Relaxed surfaces of Bi6MoCl6O9 (C2/m)

Miller indices refer to the conventional cell with roughly a = 5.5 Å, b = 5.5 Å, c = 52.1 Å, beta = 90.9°. A slab's termination, or an adsorbate's site, needn't be the most stable one. Unless it was free, the lattice is the bulk crystal's, which may come from another functional.

A (001) slab (12 Bi, 12 Cl, 2 Mo and 18 O atoms), relaxed in r2SCAN+rVV10:
44
Lattice="3.8952 0 0 -0.008 3.8952 0 0 0 64.1458" pbc="T T F"
Cl 2.624 1.269 7.47
O 0.536 1.431 9.727
Mo 2.268 1.624 9.711
O 2.457 3.356 9.727
O 2.573 1.319 11.515
Bi 0.227 3.66 12.444
O 0.386 1.556 13.702
O 2.332 3.506 13.702
Bi 2.298 1.594 14.95
Cl 0.398 3.49 16.282
Cl 2.355 1.537 18.476
Bi 0.405 3.483 19.802
O 0.408 1.536 21.053
O 2.352 3.484 21.053
Bi 2.356 1.536 22.304
Cl 0.404 3.484 23.634
Cl 2.356 1.536 25.821
Bi 0.404 3.484 27.15
O 0.408 1.536 28.4
O 2.352 3.484 28.4
Bi 2.356 1.536 29.651
Cl 0.404 3.484 30.98
Cl 2.355 1.537 33.166
Bi 0.403 3.485 34.495
O 0.407 1.537 35.746
O 2.351 3.485 35.746
Bi 2.355 1.537 36.996
Cl 0.403 3.485 38.325
Cl 2.355 1.537 40.512
Bi 0.403 3.485 41.842
O 0.407 1.538 43.093
O 2.35 3.485 43.093
Bi 2.354 1.538 44.343
Cl 0.403 3.485 45.67
Cl 2.361 1.531 47.863
Bi 0.461 3.427 49.196
O 0.427 1.515 50.443
O 2.373 3.465 50.443
Bi 2.532 1.361 51.702
O 0.186 3.702 52.63
O 0.302 1.665 54.419
Mo 0.491 3.397 54.435
O 2.223 3.59 54.419
Cl 0.135 3.752 56.676

A (001) slab (12 Bi, 12 Cl, 2 Mo and 18 O atoms), relaxed in r2SCAN+rVV10:
44
Lattice="3.8952 0 0 -0.008 3.8952 0 0 0 64.3849" pbc="T T F"
Cl 2.916 0.977 7.432
Bi 0.965 2.924 8.797
O 0.969 0.977 10.047
O 2.912 2.925 10.047
Bi 2.916 0.977 11.297
Cl 0.964 2.925 12.628
Cl 2.916 0.978 14.821
Bi 0.964 2.926 16.151
O 0.968 0.978 17.402
O 2.911 2.925 17.402
Bi 2.915 0.978 18.653
Cl 0.964 2.925 19.983
Cl 2.919 0.974 22.178
Bi 1.021 2.868 23.51
O 0.986 0.958 24.758
O 2.932 2.907 24.758
Bi 3.092 0.802 26.017
O 0.745 3.144 26.947
O 0.86 1.107 28.736
O 2.782 3.033 28.736
Mo 1.049 2.84 28.751
Cl 0.692 3.197 30.992
Cl 2.631 1.261 33.393
O 0.541 1.425 35.648
Mo 2.274 1.618 35.634
O 2.463 3.351 35.648
O 2.578 1.314 37.438
Bi 0.231 3.657 38.368
O 0.391 1.551 39.627
O 2.337 3.501 39.627
Bi 2.302 1.59 40.875
Cl 0.404 3.484 42.207
Cl 2.359 1.533 44.402
Bi 0.408 3.48 45.732
O 0.412 1.533 46.983
O 2.355 3.48 46.983
Bi 2.359 1.533 48.234
Cl 0.408 3.48 49.564
Cl 2.359 1.533 51.757
Bi 0.407 3.481 53.088
O 0.411 1.534 54.338
O 2.354 3.481 54.338
Bi 2.358 1.534 55.588
Cl 0.407 3.481 56.953

A (001) slab (24 Bi, 24 Cl, 4 Mo and 36 O atoms), relaxed in r2SCAN+rVV10 with the first 44 atoms held:
88
Lattice="3.8952 0 0 -0.008 3.8952 0 0 0 116.1814" pbc="T T F"
Cl 2.355 1.537 33.188
Bi 0.404 3.484 34.526
O 0.408 1.537 35.778
O 2.351 3.484 35.778
Bi 2.355 1.537 37.03
Cl 0.404 3.484 38.368
Cl 2.355 1.537 40.599
Bi 0.404 3.484 41.937
O 0.408 1.537 43.189
O 2.351 3.484 43.189
Bi 2.355 1.537 44.441
Cl 0.404 3.484 45.779
Cl 2.36 1.532 48.011
Bi 0.466 3.422 49.35
O 0.428 1.512 50.599
O 2.376 3.464 50.599
Bi 2.541 1.352 51.861
O 0.178 3.71 52.81
O 0.295 1.675 54.601
Mo 0.483 3.405 54.615
O 2.213 3.596 54.601
Cl 0.126 3.762 56.856
Cl 2.069 1.823 59.326
O 1.907 0.014 61.581
O 3.877 1.988 61.581
Mo 1.712 2.179 61.566
O 2.017 1.874 63.371
Bi 3.557 0.337 64.32
O 1.775 0.177 65.582
O 3.714 2.12 65.582
Bi 1.729 2.162 66.832
Cl 3.738 0.157 68.171
Cl 1.791 2.1 70.403
Bi 3.743 0.152 71.741
O 1.795 0.152 72.993
O 3.739 2.1 72.993
Bi 1.791 2.1 74.245
Cl 3.743 0.152 75.583
Cl 1.791 2.1 77.813
Bi 3.743 0.152 79.151
O 1.795 0.152 80.403
O 3.739 2.1 80.403
Bi 1.791 2.1 81.655
Cl 3.743 0.152 82.993
Cl 2.624 1.269 7.47
O 0.536 1.431 9.727
Mo 2.268 1.624 9.711
O 2.457 3.356 9.727
O 2.573 1.319 11.515
Bi 0.227 3.66 12.444
O 0.386 1.556 13.702
O 2.332 3.506 13.702
Bi 2.298 1.594 14.95
Cl 0.398 3.49 16.282
Cl 2.355 1.537 18.476
Bi 0.405 3.483 19.802
O 0.408 1.536 21.053
O 2.352 3.484 21.053
Bi 2.356 1.536 22.304
Cl 0.404 3.484 23.634
Cl 2.356 1.536 25.821
Bi 0.404 3.484 27.15
O 0.408 1.536 28.4
O 2.352 3.484 28.4
Bi 2.356 1.536 29.651
Cl 0.404 3.484 30.98
Cl 1.791 2.1 85.201
Bi 3.742 0.153 86.531
O 1.795 0.153 87.781
O 3.738 2.1 87.781
Bi 1.791 2.1 89.032
Cl 3.742 0.153 90.36
Cl 1.79 2.1 92.547
Bi 3.742 0.153 93.878
O 1.794 0.153 95.128
O 3.738 2.1 95.128
Bi 1.79 2.101 96.379
Cl 3.743 0.152 97.706
Cl 1.797 2.094 99.899
Bi 3.8 0.095 101.231
O 1.817 0.133 102.479
O 3.758 2.078 102.479
Bi 1.968 1.924 103.738
O 3.525 0.369 104.666
Mo 3.83 0.065 106.47
O 1.667 0.258 106.455
O 3.633 2.228 106.455
Cl 3.474 0.42 108.712
